Relaxed structures from a DFT study of H2S adsorbed on fluorinated bixbyite Y2O3(111), with 9.3 F per nm²

They can include metastable forms and reference structures, such as a clean host or a free molecule. Learned potentials proposed many of the starting structures, and made any amorphous part.

A slab (F18H2O63SY48), relaxed in r2SCAN+rVV10 with the first 40 atoms held:
132
Lattice="14.9658 0 0 -7.4829 12.9608 0 0 0 25" pbc="T T F"
O -0.028 6.558 5
O -1.793 9.699 5
O 1.81 9.658 5.001
O 3.585 6.307 5.317
O -3.818 6.697 5.316
O 0.222 12.912 5.317
O 9.199 3.11 5.449
O 7.665 6.412 5.45
O 10.955 0.029 5.457
O 5.573 3.434 5.451
O 2.027 3.454 5.459
O 9.457 9.473 5.458
Y 7.277 2.026 5.811
Y 9.565 5.29 5.811
Y 5.596 5.64 5.811
Y -0.003 8.639 5.75
Y -1.866 5.791 5.893
Y 3.393 8.45 5.894
Y -1.538 11.675 5.894
Y 11.103 2.109 6.04
Y 3.754 2.286 6.041
Y 1.62 5.535 6.039
Y 7.582 8.562 6.041
Y -3.504 8.785 6.039
Y 1.873 11.597 6.039
Y 0.318 2.337 6.259
Y -5.621 11.512 6.259
Y 5.294 12.068 6.259
O 1.976 0.774 6.368
O 13.301 1.325 6.368
O 7.161 10.857 6.368
O 5.379 0.816 6.641
O 11.563 4.25 6.64
O 5.496 7.889 6.642
O -0.355 4.382 6.806
O 3.86 10.463 6.805
O -3.515 11.072 6.805
O -1.696 7.598 7.076
O 1.743 7.694 7.076
O -0.058 10.624 7.076
O 7.549 2.282 7.984
O 5.679 5.308 7.972
O 9.225 5.394 7.98
O 11.057 1.89 8.205
O 3.577 2.444 8.213
O 7.792 8.617 8.212
O 1.982 5.157 8.347
O -4.043 8.646 8.348
O 2.048 12.114 8.341
O 0.322 2.216 8.428
O -5.743 11.557 8.419
O 5.407 12.132 8.424
Y 2.067 0.861 8.847
Y 11.04 4.177 8.833
Y 5.819 7.449 8.82
Y 5.592 1.317 8.902
Y 13.177 1.353 8.866
Y 7.201 10.739 8.857
Y 0.006 4.377 9.003
Y -3.712 10.756 8.995
Y 3.693 10.793 9.003
Y 9.128 1.185 9.121
Y 3.938 4.465 9.124
Y 9.359 7.295 9.13
Y 7.482 4.31 9.152
Y 1.856 7.304 9.197
Y -2.106 7.699 9.192
Y 0.235 10.919 9.189
O -3.501 12.893 9.615
F -0.003 0.007 9.705
O -1.967 3.466 9.684
O -0.195 6.564 9.685
O 1.925 9.539 9.709
O 5.449 9.507 9.67
O -1.734 9.842 9.684
O 7.26 0.04 9.756
O 11.287 6.224 9.833
O 3.916 6.673 9.828
O 5.679 3.284 9.903
O 9.339 3.313 9.952
O 7.418 6.408 9.966
O 1.937 1.198 11.142
O 7.599 10.669 11.148
O 12.915 0.993 11.161
O 0.188 4.28 11.286
O -3.926 10.684 11.313
O 3.769 11.021 11.328
O 9.461 0.948 11.373
O 3.555 4.271 11.363
O 9.382 7.708 11.378
O 1.817 7.459 11.511
O -1.958 7.651 11.509
O 0.087 10.827 11.488
O 5.578 1.138 11.597
F 5.663 7.565 11.637
O 7.472 4.272 11.708
F 11.199 4.279 11.66
Y 3.744 0.01 11.816
Y 5.628 9.821 11.825
Y 0.017 0.123 11.916
Y -1.721 3.146 11.899
Y -0.075 6.468 11.932
Y -1.848 9.791 11.934
Y 7.431 0.008 11.985
Y 5.51 3.245 12.047
Y 3.642 6.408 12.018
Y -3.742 6.557 12.022
Y 1.903 9.696 11.952
Y 9.297 3.133 12.09
Y 7.556 6.42 12.095
Y 9.311 9.754 12.245
Y 11.232 0.012 12.309
Y 1.758 3.141 12.319
O -0.086 2.043 12.919
F -1.841 5.312 12.937
F 3.81 8.723 12.913
F -0.009 8.655 13.033
F -1.991 11.819 12.992
F 5.842 11.832 12.998
F -5.703 11.992 13.019
F 11.278 2.21 13.118
F 5.479 5.459 13.084
F 9.433 5.509 13.106
F 7.432 8.691 13.129
F 7.688 1.975 13.211
F 3.622 2.128 13.192
F 1.849 5.338 13.222
F -3.835 8.653 13.225
F 1.918 11.818 13.197
H 12.693 0.709 15.246
S 4.178 12.809 15.292
H 10.799 0.812 15.656

A slab (F18H2O63SY48), relaxed in r2SCAN+rVV10 with the first 40 atoms held:
132
Lattice="14.9658 0 0 -7.4829 12.9608 0 0 0 25" pbc="T T F"
O -0.028 6.558 5
O -1.793 9.699 5
O 1.81 9.658 5.001
O 3.585 6.307 5.317
O -3.818 6.697 5.316
O 0.222 12.912 5.317
O 9.199 3.11 5.449
O 7.665 6.412 5.45
O 10.955 0.029 5.457
O 5.573 3.434 5.451
O 2.027 3.454 5.459
O 9.457 9.473 5.458
Y 7.277 2.026 5.811
Y 9.565 5.29 5.811
Y 5.596 5.64 5.811
Y -0.003 8.639 5.75
Y -1.866 5.791 5.893
Y 3.393 8.45 5.894
Y -1.538 11.675 5.894
Y 11.103 2.109 6.04
Y 3.754 2.286 6.041
Y 1.62 5.535 6.039
Y 7.582 8.562 6.041
Y -3.504 8.785 6.039
Y 1.873 11.597 6.039
Y 0.318 2.337 6.259
Y -5.621 11.512 6.259
Y 5.294 12.068 6.259
O 1.976 0.774 6.368
O 13.301 1.325 6.368
O 7.161 10.857 6.368
O 5.379 0.816 6.641
O 11.563 4.25 6.64
O 5.496 7.889 6.642
O -0.355 4.382 6.806
O 3.86 10.463 6.805
O -3.515 11.072 6.805
O -1.696 7.598 7.076
O 1.743 7.694 7.076
O -0.058 10.624 7.076
O 7.55 2.281 7.985
O 5.679 5.307 7.971
O 9.225 5.394 7.981
O 11.057 1.89 8.206
O 3.577 2.444 8.213
O 7.793 8.618 8.211
O 1.982 5.157 8.347
O -4.042 8.647 8.348
O 2.048 12.114 8.341
O 0.322 2.216 8.427
O -5.743 11.556 8.419
O 5.407 12.132 8.423
Y 2.065 0.861 8.847
Y 11.04 4.177 8.834
Y 5.818 7.449 8.819
Y 5.591 1.317 8.905
Y 13.177 1.352 8.866
Y 7.201 10.739 8.856
Y 0.006 4.377 9.004
Y -3.712 10.756 8.995
Y 3.692 10.793 9.002
Y 9.128 1.185 9.124
Y 3.939 4.464 9.125
Y 9.36 7.296 9.129
Y 7.483 4.311 9.154
Y 1.857 7.304 9.198
Y -2.105 7.701 9.192
Y 0.236 10.919 9.19
O -3.505 12.893 9.613
F -0.004 0.006 9.705
O -1.967 3.466 9.683
O -0.194 6.564 9.685
O 1.924 9.538 9.709
O 5.449 9.505 9.666
O -1.733 9.844 9.686
O 7.26 0.04 9.756
O 11.287 6.227 9.831
O 3.917 6.671 9.829
O 5.68 3.284 9.903
O 9.34 3.31 9.954
O 7.418 6.412 9.964
O 1.932 1.197 11.143
O 7.597 10.67 11.148
O 12.914 0.991 11.162
O 0.19 4.279 11.287
O -3.927 10.685 11.313
O 3.773 11.024 11.32
O 9.455 0.947 11.385
O 3.556 4.268 11.366
O 9.382 7.71 11.377
O 1.82 7.458 11.513
O -1.958 7.653 11.509
O 0.089 10.831 11.492
O 5.571 1.135 11.582
F 5.661 7.565 11.639
O 7.473 4.279 11.697
F 11.197 4.286 11.652
Y 3.739 0.01 11.815
Y 5.626 9.821 11.821
Y 0.012 0.122 11.917
Y -1.722 3.148 11.897
Y -0.074 6.469 11.933
Y -1.847 9.792 11.935
Y 7.422 0.012 11.983
Y 5.516 3.241 12.048
Y 3.643 6.404 12.019
Y -3.742 6.559 12.021
Y 1.905 9.698 11.954
Y 9.295 3.138 12.092
Y 7.556 6.423 12.092
Y 9.31 9.755 12.244
Y 11.231 0.01 12.314
Y 1.757 3.14 12.322
O -0.09 2.042 12.923
F -1.842 5.314 12.934
F 3.812 8.729 12.919
F -0.009 8.655 13.031
F -1.993 11.824 12.991
F 5.83 11.824 13.002
F -5.706 11.99 13.022
F 11.288 2.228 13.104
F 5.481 5.457 13.084
F 9.432 5.51 13.103
F 7.432 8.693 13.131
F 7.652 1.995 13.189
F 3.623 2.122 13.191
F 1.85 5.337 13.224
F -3.835 8.656 13.225
F 1.952 11.785 13.206
H 12.784 0.849 15.114
S 11.59 0.261 15.309
H 4.67 12.038 15.601

A slab (F18H2O63SY48), relaxed in r2SCAN+rVV10 with the first 40 atoms held:
132
Lattice="14.9658 0 0 -7.4829 12.9608 0 0 0 25" pbc="T T F"
O -0.028 6.558 5
O -1.793 9.699 5
O 1.81 9.658 5.001
O 3.585 6.307 5.317
O -3.818 6.697 5.316
O 0.222 12.912 5.317
O 9.199 3.11 5.449
O 7.665 6.412 5.45
O 10.955 0.029 5.457
O 5.573 3.434 5.451
O 2.027 3.454 5.459
O 9.457 9.473 5.458
Y 7.277 2.026 5.811
Y 9.565 5.29 5.811
Y 5.596 5.64 5.811
Y -0.003 8.639 5.75
Y -1.866 5.791 5.893
Y 3.393 8.45 5.894
Y -1.538 11.675 5.894
Y 11.103 2.109 6.04
Y 3.754 2.286 6.041
Y 1.62 5.535 6.039
Y 7.582 8.562 6.041
Y -3.504 8.785 6.039
Y 1.873 11.597 6.039
Y 0.318 2.337 6.259
Y -5.621 11.512 6.259
Y 5.294 12.068 6.259
O 1.976 0.774 6.368
O 13.301 1.325 6.368
O 7.161 10.857 6.368
O 5.379 0.816 6.641
O 11.563 4.25 6.64
O 5.496 7.889 6.642
O -0.355 4.382 6.806
O 3.86 10.463 6.805
O -3.515 11.072 6.805
O -1.696 7.598 7.076
O 1.743 7.694 7.076
O -0.058 10.624 7.076
O 7.543 2.292 7.985
O 5.67 5.31 7.974
O 9.227 5.4 7.979
O 11.058 1.895 8.202
O 3.569 2.448 8.22
O 7.795 8.62 8.21
O 2.055 12.119 8.33
O 0.315 2.214 8.426
O 1.98 5.154 8.356
O -4.035 8.646 8.353
O -5.744 11.55 8.42
O 5.404 12.136 8.418
Y 13.176 1.358 8.847
Y 11.032 4.185 8.822
Y 5.817 7.449 8.822
Y 7.196 10.736 8.838
Y 2.058 0.867 8.859
Y 5.586 1.322 8.922
Y 0.02 4.361 9.025
Y -3.711 10.758 8.997
Y 3.69 10.788 8.989
Y 9.123 1.188 9.104
Y 3.936 4.467 9.141
Y 9.363 7.301 9.132
Y 7.481 4.316 9.155
Y 1.852 7.306 9.197
Y -2.101 7.695 9.199
Y 0.24 10.916 9.182
O -3.529 12.901 9.615
O 7.269 0.031 9.726
O -1.978 3.479 9.679
O -0.193 6.535 9.706
O 1.925 9.546 9.691
O 5.459 9.512 9.665
O -1.727 9.842 9.689
F 7.477 12.955 9.67
O 11.287 6.223 9.842
O 3.913 6.673 9.828
O 5.674 3.302 9.905
O 9.344 3.312 9.95
O 7.421 6.417 9.96
O 12.948 1.008 11.135
O 1.866 1.187 11.198
O 7.579 10.72 11.17
O -3.928 10.683 11.314
O 3.771 11.028 11.287
O 9.452 0.947 11.358
O 0.169 4.202 11.352
O 3.561 4.28 11.413
O 9.382 7.724 11.375
O 5.595 1.131 11.491
O 1.819 7.505 11.478
O -1.957 7.661 11.513
O 0.101 10.843 11.496
F 5.666 7.585 11.608
O 7.485 4.282 11.681
F 11.191 4.269 11.673
Y 3.741 0.029 11.817
Y 5.614 9.827 11.823
Y 0.018 0.024 11.867
Y -1.777 3.175 11.868
Y 1.91 9.707 11.944
Y -1.84 9.798 11.936
Y 7.415 0.02 11.955
Y 3.644 6.441 12.022
Y -0.055 6.471 11.95
Y -3.742 6.572 12.03
Y 9.284 3.134 12.087
Y 5.537 3.23 12.052
Y 7.55 6.426 12.092
Y 11.239 0.015 12.255
Y 9.322 9.754 12.261
Y 1.845 3.204 12.453
F -1.859 5.321 12.917
F 3.818 8.738 12.902
F 5.514 5.49 13.047
F -0.005 8.66 13.022
F -1.988 11.849 12.964
F 5.748 11.858 13.002
F -5.716 11.971 13.024
O -0.263 1.92 13.07
F 3.732 2.032 13.074
F 11.271 2.153 13.111
F 1.813 5.501 13.121
F 9.43 5.514 13.09
F 7.422 8.706 13.107
F 7.613 2.005 13.154
F -3.841 8.658 13.229
F 2.036 11.821 13.22
H 0.07 2.112 13.988
S 1.603 3.029 15.185
H 0.879 4.149 15.339

A slab (F18H2O63SY48), relaxed in r2SCAN+rVV10 with the first 40 atoms held:
132
Lattice="14.9658 0 0 -7.4829 12.9608 0 0 0 25" pbc="T T F"
O -0.028 6.558 5
O -1.793 9.699 5
O 1.81 9.658 5.001
O 3.585 6.307 5.317
O -3.818 6.697 5.316
O 0.222 12.912 5.317
O 9.199 3.11 5.449
O 7.665 6.412 5.45
O 10.955 0.029 5.457
O 5.573 3.434 5.451
O 2.027 3.454 5.459
O 9.457 9.473 5.458
Y 7.277 2.026 5.811
Y 9.565 5.29 5.811
Y 5.596 5.64 5.811
Y -0.003 8.639 5.75
Y -1.866 5.791 5.893
Y 3.393 8.45 5.894
Y -1.538 11.675 5.894
Y 11.103 2.109 6.04
Y 3.754 2.286 6.041
Y 1.62 5.535 6.039
Y 7.582 8.562 6.041
Y -3.504 8.785 6.039
Y 1.873 11.597 6.039
Y 0.318 2.337 6.259
Y -5.621 11.512 6.259
Y 5.294 12.068 6.259
O 1.976 0.774 6.368
O 13.301 1.325 6.368
O 7.161 10.857 6.368
O 5.379 0.816 6.641
O 11.563 4.25 6.64
O 5.496 7.889 6.642
O -0.355 4.382 6.806
O 3.86 10.463 6.805
O -3.515 11.072 6.805
O -1.696 7.598 7.076
O 1.743 7.694 7.076
O -0.058 10.624 7.076
O 7.548 2.287 7.984
O 5.683 5.309 7.971
O 9.228 5.394 7.982
O 11.059 1.891 8.206
O 3.575 2.446 8.212
O 7.796 8.62 8.212
O -4.04 8.643 8.35
O 2.05 12.112 8.34
O 0.318 2.218 8.429
O 1.979 5.155 8.351
O -5.745 11.554 8.419
O 5.404 12.134 8.426
Y 2.063 0.861 8.843
Y 11.042 4.175 8.834
Y 5.823 7.449 8.82
Y 5.586 1.32 8.905
Y 13.178 1.359 8.872
Y 7.199 10.742 8.858
Y 0 4.375 9.009
Y -3.712 10.756 8.994
Y 3.692 10.781 8.993
Y 9.123 1.185 9.111
Y 3.943 4.467 9.12
Y 9.361 7.296 9.133
Y 7.489 4.312 9.158
Y 1.857 7.301 9.196
Y -2.109 7.701 9.194
Y 0.238 10.916 9.188
O -3.51 12.892 9.607
F -0.004 0.006 9.703
O 7.251 0.035 9.741
O -1.973 3.472 9.705
O -0.196 6.564 9.685
O 1.92 9.534 9.706
O 5.458 9.505 9.671
O -1.73 9.848 9.686
O 11.286 6.216 9.846
O 3.919 6.673 9.826
O 5.682 3.29 9.9
O 9.348 3.309 9.961
O 7.421 6.412 9.966
O 1.929 1.196 11.134
O 12.929 1.008 11.164
O 7.582 10.697 11.172
O 0.186 4.274 11.298
O -3.93 10.687 11.311
O 3.77 11.011 11.292
O 9.437 0.931 11.357
O 3.561 4.271 11.36
O 9.382 7.721 11.376
O 1.826 7.46 11.511
O -1.963 7.671 11.5
O 0.101 10.84 11.502
O 5.563 1.139 11.559
F 5.662 7.57 11.635
O 7.479 4.277 11.699
F 11.2 4.256 11.721
Y 3.734 0.011 11.809
Y 5.621 9.825 11.829
Y 0.012 0.109 11.916
Y -1.719 3.16 11.937
Y -0.076 6.482 11.926
Y -1.847 9.799 11.934
Y 7.405 0.019 11.966
Y 5.523 3.243 12.045
Y 3.648 6.408 12.017
Y -3.739 6.561 12.031
Y 1.912 9.696 11.953
Y 9.292 3.121 12.1
Y 7.558 6.425 12.096
Y 11.225 0.003 12.256
Y 1.779 3.144 12.305
Y 9.312 9.757 12.252
O -0.054 2.029 12.937
F -1.838 5.368 12.892
F 3.814 8.729 12.912
F -0.008 8.655 13.023
F -1.995 11.836 12.98
F 5.756 11.869 13.014
F -5.7 11.997 13.018
F 11.223 2.101 13.129
F 5.485 5.458 13.076
F 9.425 5.528 13.102
F 7.429 8.697 13.124
F 7.633 1.989 13.176
F 3.631 2.121 13.18
F 1.859 5.333 13.223
F -3.834 8.663 13.225
F 2.031 11.794 13.229
H -0.846 2.465 14.55
S -1.69 3.123 15.414
H -0.793 4.102 15.613

A slab (F18H2O63SY48), relaxed in r2SCAN+rVV10 with the first 40 atoms held:
132
Lattice="14.9658 0 0 -7.4829 12.9608 0 0 0 25" pbc="T T F"
O -0.028 6.558 5
O -1.793 9.699 5
O 1.81 9.658 5.001
O 3.585 6.307 5.317
O -3.818 6.697 5.316
O 0.222 12.912 5.317
O 9.199 3.11 5.449
O 7.665 6.412 5.45
O 10.955 0.029 5.457
O 5.573 3.434 5.451
O 2.027 3.454 5.459
O 9.457 9.473 5.458
Y 7.277 2.026 5.811
Y 9.565 5.29 5.811
Y 5.596 5.64 5.811
Y -0.003 8.639 5.75
Y -1.866 5.791 5.893
Y 3.393 8.45 5.894
Y -1.538 11.675 5.894
Y 11.103 2.109 6.04
Y 3.754 2.286 6.041
Y 1.62 5.535 6.039
Y 7.582 8.562 6.041
Y -3.504 8.785 6.039
Y 1.873 11.597 6.039
Y 0.318 2.337 6.259
Y -5.621 11.512 6.259
Y 5.294 12.068 6.259
O 1.976 0.774 6.368
O 13.301 1.325 6.368
O 7.161 10.857 6.368
O 5.379 0.816 6.641
O 11.563 4.25 6.64
O 5.496 7.889 6.642
O -0.355 4.382 6.806
O 3.86 10.463 6.805
O -3.515 11.072 6.805
O -1.696 7.598 7.076
O 1.743 7.694 7.076
O -0.058 10.624 7.076
O 7.543 2.292 7.984
O 5.67 5.31 7.973
O 9.226 5.401 7.979
O 11.058 1.895 8.202
O 3.569 2.448 8.22
O 7.795 8.621 8.21
O 2.056 12.118 8.33
O 0.315 2.214 8.426
O 1.98 5.155 8.355
O -4.035 8.646 8.352
O -5.744 11.55 8.419
O 5.404 12.136 8.418
Y 13.176 1.357 8.847
Y 11.032 4.185 8.822
Y 5.816 7.449 8.822
Y 7.197 10.737 8.839
Y 2.058 0.867 8.858
Y 5.587 1.322 8.922
Y 0.021 4.361 9.025
Y -3.71 10.758 8.997
Y 3.69 10.788 8.99
Y 9.123 1.188 9.103
Y 3.936 4.467 9.141
Y 9.363 7.301 9.132
Y 7.481 4.317 9.153
Y 1.852 7.305 9.198
Y -2.1 7.695 9.199
Y 0.24 10.916 9.181
O -3.529 12.9 9.613
O 7.269 0.03 9.724
O -1.978 3.479 9.677
O -0.193 6.535 9.708
O 1.925 9.546 9.691
O 5.46 9.513 9.666
O -1.727 9.843 9.689
F 7.478 12.956 9.672
O 11.286 6.224 9.841
O 3.912 6.672 9.829
O 5.675 3.302 9.904
O 9.343 3.311 9.948
O 7.42 6.418 9.959
O 12.948 1.008 11.134
O 1.867 1.186 11.201
O 7.579 10.723 11.172
O -3.928 10.685 11.314
O 3.771 11.029 11.288
O 9.451 0.947 11.358
O 0.169 4.2 11.35
O 3.563 4.277 11.411
O 9.381 7.725 11.374
O 5.596 1.13 11.488
O 1.819 7.505 11.479
O -1.957 7.662 11.513
O 0.101 10.843 11.495
F 5.665 7.586 11.61
O 7.485 4.283 11.679
F 11.188 4.269 11.668
Y 3.743 0.028 11.814
Y 5.614 9.828 11.824
Y 0.017 0.025 11.87
Y -1.778 3.177 11.865
Y 1.909 9.706 11.945
Y -1.84 9.798 11.936
Y 7.416 0.02 11.953
Y 5.54 3.229 12.05
Y 3.643 6.438 12.024
Y -0.054 6.469 11.955
Y -3.742 6.572 12.029
Y 9.284 3.134 12.085
Y 7.55 6.426 12.091
Y 11.239 0.016 12.255
Y 9.322 9.755 12.261
Y 1.847 3.2 12.451
F -1.864 5.321 12.908
F 3.818 8.739 12.902
F 5.515 5.488 13.046
F -0.006 8.662 13.021
F -1.989 11.851 12.966
F 5.748 11.859 13.005
F -5.716 11.973 13.032
O -0.265 1.922 13.07
F 3.739 2.03 13.077
F 11.27 2.154 13.108
F 1.811 5.495 13.116
F 9.43 5.515 13.089
F 7.422 8.708 13.107
F 7.611 2.006 13.153
F -3.842 8.66 13.229
F 2.034 11.823 13.219
H 0.028 2.18 13.984
S 1.525 3.184 15.176
H 2.027 1.953 15.371
